Relaxed structures: P-3m1 CaCd2Sb2(10-11) on F-43m AlSb(110)

4 cells of CaCd2Sb2(10-11) on 6 of AlSb(110), with [11-2-3] along [1-10]; the film is strained by +3.0% and −2.3% in the plane and +0.1% along its normal. The learned potential PET-MAD placed the film on the substrate, for up to three pairs of terminations. DFT then relaxed up to 6 Å on each side of the interface, with the rest of the substrate held and the rest of the film rigid, and the same atoms of each slab alone.

The strained slab of P-3m1 CaCd2Sb2(10-11) alone (28 Ca, 56 Cd and 56 Sb atoms), relaxed in r2SCAN+rVV10:
140
Lattice="-8.7189 0 0 -4.3594 -18.4956 0 0 0 35.84" pbc="T T F"
Cd -8.357 -13.866 6.738
Cd -9.446 -9.253 6.74
Cd -1.817 -4.618 6.739
Cd -2.906 -0.006 6.74
Sb -6.346 -15.817 6.776
Sb -7.428 -11.19 6.769
Sb -8.525 -6.569 6.776
Sb -0.888 -1.942 6.768
Ca -12.484 -17.57 7.372
Sb -10.941 -14.689 7.384
Ca -4.857 -12.951 7.371
Sb -3.314 -10.063 7.385
Ca -5.946 -8.323 7.372
Sb -4.402 -5.442 7.383
Ca -7.036 -3.703 7.371
Sb -5.493 -0.815 7.386
Cd -9.099 -16.654 8.373
Cd -10.212 -12.038 8.381
Cd -2.561 -7.407 8.374
Cd -3.677 -2.792 8.382
Cd -6.075 -15.699 9.644
Cd -7.169 -11.078 9.638
Cd -8.255 -6.451 9.643
Cd -0.629 -1.831 9.636
Sb -12.811 -17.645 10.464
Sb -5.18 -13.018 10.464
Sb -6.272 -8.397 10.464
Sb -7.36 -3.771 10.464
Ca -11.211 -14.763 10.739
Ca -3.581 -10.134 10.74
Ca -4.672 -5.515 10.739
Ca -5.761 -0.886 10.74
Sb -8.528 -16.507 11.146
Sb -9.617 -11.883 11.145
Sb -1.989 -7.259 11.146
Sb -3.077 -2.635 11.144
Cd -6.568 -18.471 11.845
Cd -7.658 -13.847 11.845
Cd -8.748 -9.223 11.845
Cd -1.119 -4.599 11.845
Cd -12.385 -17.52 13.28
Cd -4.756 -12.896 13.28
Cd -5.846 -8.272 13.28
Cd -6.935 -3.648 13.28
Sb -11.517 -14.867 13.999
Sb -3.888 -10.243 13.999
Sb -4.977 -5.619 13.999
Sb -6.067 -0.996 13.999
Ca -8.842 -16.581 14.346
Ca -9.932 -11.957 14.346
Ca -2.303 -7.333 14.346
Ca -3.393 -2.709 14.346
Sb -6.171 -18.297 14.695
Sb -7.261 -13.673 14.695
Sb -8.351 -9.049 14.695
Sb -9.441 -4.425 14.695
Cd -5.304 -15.647 15.414
Cd -6.394 -11.023 15.414
Cd -7.483 -6.399 15.414
Cd -8.573 -1.776 15.414
Cd -11.12 -14.696 16.849
Cd -3.492 -10.072 16.849
Cd -4.581 -5.448 16.849
Cd -5.671 -0.824 16.849
Sb -9.162 -16.667 17.568
Sb -10.252 -12.043 17.568
Sb -2.623 -7.42 17.568
Sb -3.713 -2.796 17.568
Ca -6.488 -18.381 17.915
Ca -7.578 -13.757 17.915
Ca -8.668 -9.133 17.915
Ca -9.758 -4.509 17.915
Sb -4.907 -15.473 18.264
Sb -5.997 -10.85 18.264
Sb -7.087 -6.226 18.264
Sb -8.177 -1.602 18.264
Cd -11.668 -17.448 18.983
Cd -4.039 -12.824 18.983
Cd -5.129 -8.2 18.983
Cd -6.219 -3.576 18.983
Cd -8.766 -16.496 20.418
Cd -9.856 -11.872 20.418
Cd -2.227 -7.248 20.418
Cd -3.317 -2.624 20.418
Sb -6.808 -18.468 21.138
Sb -7.898 -13.844 21.138
Sb -8.988 -9.22 21.138
Sb -1.359 -4.596 21.138
Ca -5.224 -15.557 21.484
Ca -6.314 -10.933 21.484
Ca -7.403 -6.309 21.484
Ca -8.493 -1.686 21.484
Sb -11.272 -17.274 21.833
Sb -3.643 -12.65 21.833
Sb -4.733 -8.026 21.833
Sb -5.823 -3.402 21.833
Cd -10.404 -14.624 22.552
Cd -2.775 -10 22.552
Cd -3.865 -5.376 22.552
Cd -4.955 -0.752 22.552
Cd -6.412 -18.296 23.987
Cd -7.502 -13.672 23.987
Cd -8.592 -9.049 23.987
Cd -9.682 -4.425 23.987
Sb -5.544 -15.644 24.707
Sb -6.634 -11.02 24.707
Sb -7.724 -6.396 24.707
Sb -8.814 -1.772 24.707
Ca -11.582 -17.393 25.091
Ca -3.953 -12.769 25.091
Ca -5.043 -8.145 25.091
Ca -6.132 -3.521 25.091
Sb -9.974 -14.494 25.37
Sb -2.345 -9.87 25.37
Sb -3.435 -5.246 25.37
Sb -4.524 -0.622 25.37
Cd -8.011 -16.445 26.218
Cd -9.101 -11.821 26.218
Cd -10.191 -7.197 26.218
Cd -2.562 -2.574 26.218
Cd -4.956 -15.497 27.46
Cd -6.046 -10.873 27.46
Cd -7.136 -6.249 27.46
Cd -8.226 -1.625 27.46
Sb -11.841 -17.471 28.437
Sb -4.212 -12.847 28.437
Sb -5.301 -8.223 28.437
Sb -6.391 -3.599 28.437
Ca -10.288 -14.584 28.484
Ca -2.659 -9.96 28.484
Ca -3.749 -5.336 28.484
Ca -4.839 -0.712 28.484
Sb -7.7 -16.331 29.07
Sb -8.79 -11.707 29.07
Sb -9.88 -7.083 29.07
Sb -2.251 -2.459 29.07
Cd -5.694 -18.281 29.184
Cd -6.784 -13.658 29.184
Cd -7.874 -9.034 29.184
Cd -8.963 -4.41 29.184
